Relaxed surfaces of NbTaPt4 (C2/m)

Miller indices refer to the conventional cell with roughly a = 8.9 Å, b = 4.0 Å, c = 5.6 Å, beta = 108.2°. A slab's termination, or an adsorbate's site, needn't be the most stable one. Unless it was free, the lattice is the bulk crystal's, which may come from another functional.

A (11-2) slab (4 Nb, 16 Pt and 4 Ta atoms), relaxed in RPBE with the first 12 atoms held:
24
Lattice="4.9603 0 0 0.1148 8.5243 0 0 0 21.8657" pbc="T T F"
Ta 4.18 1.372 9.772
Pt 1.741 2.804 9.774
Pt 4.194 4.198 9.774
Nb 1.758 5.634 9.772
Pt 4.281 7.07 9.771
Pt 1.774 8.465 9.771
Pt 2.565 1.363 12.092
Pt 0.058 2.758 12.092
Ta 2.579 4.189 12.093
Pt 0.139 5.621 12.095
Pt 2.593 7.016 12.095
Nb 0.156 8.452 12.093
Pt 3.167 5.958 7.449
Pt 3.192 0.316 7.455
Pt 0.628 1.677 7.462
Nb 3.159 3.166 7.489
Pt 0.764 4.592 7.457
Ta 0.741 7.423 7.523
Ta 1.172 6.663 14.342
Pt 1.035 0.97 14.408
Nb 3.6 2.395 14.377
Pt 1.171 3.885 14.403
Pt 3.567 5.246 14.411
Pt 3.707 8.128 14.416

A (11-2) slab (4 Nb, 16 Pt and 4 Ta atoms), relaxed in RPBE with the first 12 atoms held:
24
Lattice="4.9603 0 0 0.1148 8.5243 0 0 0 21.8657" pbc="T T F"
Pt 3.192 0.316 6.205
Pt 0.628 1.677 6.212
Nb 3.159 3.166 6.239
Pt 0.764 4.592 6.207
Pt 3.167 5.958 6.199
Ta 0.741 7.423 6.273
Ta 4.18 1.372 8.522
Pt 1.741 2.804 8.524
Pt 4.194 4.198 8.524
Nb 1.758 5.634 8.522
Pt 4.281 7.07 8.521
Pt 1.774 8.465 8.521
Pt 2.699 1.184 10.896
Pt 0.136 2.542 10.895
Ta 2.737 3.913 10.93
Pt 0.285 5.433 10.898
Pt 2.685 6.801 10.9
Nb 0.306 8.181 10.948
Pt 1.524 0.122 13.24
Nb 4.054 1.595 13.215
Pt 1.643 3.037 13.23
Pt 4.046 4.403 13.241
Ta 1.628 5.855 13.182
Pt 4.189 7.277 13.253

A (11-2) slab with H added as an adsorbate (1 H, 4 Nb, 16 Pt and 4 Ta atoms), relaxed in RPBE with the first 12 atoms held:
25
Lattice="4.9603 0 0 0.1148 8.5243 0 0 0 21.8657" pbc="T T F"
Pt 3.192 0.316 6.205
Pt 0.628 1.677 6.212
Nb 3.159 3.166 6.239
Pt 0.764 4.592 6.207
Pt 3.167 5.958 6.199
Ta 0.741 7.423 6.273
Ta 4.18 1.372 8.522
Pt 1.741 2.804 8.524
Pt 4.194 4.198 8.524
Nb 1.758 5.634 8.522
Pt 4.281 7.07 8.521
Pt 1.774 8.465 8.521
Pt 2.67 1.22 10.87
Pt 0.131 2.572 10.896
Ta 2.717 3.945 10.912
Pt 0.268 5.462 10.892
Pt 2.658 6.852 10.889
Nb 0.286 8.219 10.928
Nb 4.057 1.567 13.188
Pt 4.056 4.387 13.212
Ta 1.641 5.822 13.169
Pt 4.206 7.256 13.214
Pt 1.589 0.057 13.289
Pt 1.65 3.052 13.283
H 0.985 1.526 14.179

A (11-2) slab with H added as an adsorbate (1 H, 4 Nb, 16 Pt and 4 Ta atoms), relaxed in RPBE with the first 12 atoms held:
25
Lattice="4.9603 0 0 0.1148 8.5243 0 0 0 21.8657" pbc="T T F"
Pt 3.192 0.316 6.205
Pt 0.628 1.677 6.212
Nb 3.159 3.166 6.239
Pt 0.764 4.592 6.207
Pt 3.167 5.958 6.199
Ta 0.741 7.423 6.273
Ta 4.18 1.372 8.522
Pt 1.741 2.804 8.524
Pt 4.194 4.198 8.524
Nb 1.758 5.634 8.522
Pt 4.281 7.07 8.521
Pt 1.774 8.465 8.521
Pt 2.673 1.227 10.882
Pt 0.127 2.563 10.889
Ta 2.732 3.942 10.916
Pt 0.28 5.435 10.911
Pt 2.68 6.837 10.88
Nb 0.288 8.196 10.93
Pt 1.549 0.079 13.21
Nb 4.068 1.531 13.187
Ta 1.671 5.853 13.177
Pt 4.197 7.258 13.234
Pt 1.68 2.929 13.262
Pt 4.024 4.405 13.284
H 0.722 4.214 14.168

A (11-2) slab with H added as an adsorbate (1 H, 4 Nb, 16 Pt and 4 Ta atoms), relaxed in RPBE with the first 12 atoms held:
25
Lattice="4.9603 0 0 0.1148 8.5243 0 0 0 21.8657" pbc="T T F"
Pt 3.192 0.316 6.205
Pt 0.628 1.677 6.212
Nb 3.159 3.166 6.239
Pt 0.764 4.592 6.207
Pt 3.167 5.958 6.199
Ta 0.741 7.423 6.273
Ta 4.18 1.372 8.522
Pt 1.741 2.804 8.524
Pt 4.194 4.198 8.524
Nb 1.758 5.634 8.522
Pt 4.281 7.07 8.521
Pt 1.774 8.465 8.521
Pt 2.695 1.192 10.909
Pt 0.152 2.549 10.895
Ta 2.727 3.914 10.937
Pt 0.289 5.433 10.874
Pt 2.68 6.823 10.88
Nb 0.303 8.185 10.94
Nb 4.042 1.629 13.221
Pt 4.023 4.448 13.215
Ta 1.6 5.903 13.171
Pt 4.162 7.324 13.224
Pt 1.5 0.15 13.327
Pt 1.585 3.133 13.313
H 2.192 1.584 14.238

A (11-2) slab with H added as an adsorbate (1 H, 4 Nb, 16 Pt and 4 Ta atoms), relaxed in RPBE with the first 12 atoms held:
25
Lattice="4.9603 0 0 0.1148 8.5243 0 0 0 21.8657" pbc="T T F"
Pt 3.192 0.316 6.205
Pt 0.628 1.677 6.212
Nb 3.159 3.166 6.239
Pt 0.764 4.592 6.207
Pt 3.167 5.958 6.199
Ta 0.741 7.423 6.273
Ta 4.18 1.372 8.522
Pt 1.741 2.804 8.524
Pt 4.194 4.198 8.524
Nb 1.758 5.634 8.522
Pt 4.281 7.07 8.521
Pt 1.774 8.465 8.521
Pt 2.704 1.165 10.924
Pt 0.133 2.541 10.872
Ta 2.738 3.914 10.929
Pt 0.27 5.444 10.866
Pt 2.696 6.796 10.909
Nb 0.321 8.176 10.95
Nb 4.063 1.644 13.209
Pt 1.623 3.08 13.21
Pt 4.043 4.42 13.23
Ta 1.594 5.871 13.186
Pt 1.458 0.216 13.303
Pt 4.179 7.277 13.333
H 2.596 7.405 14.243
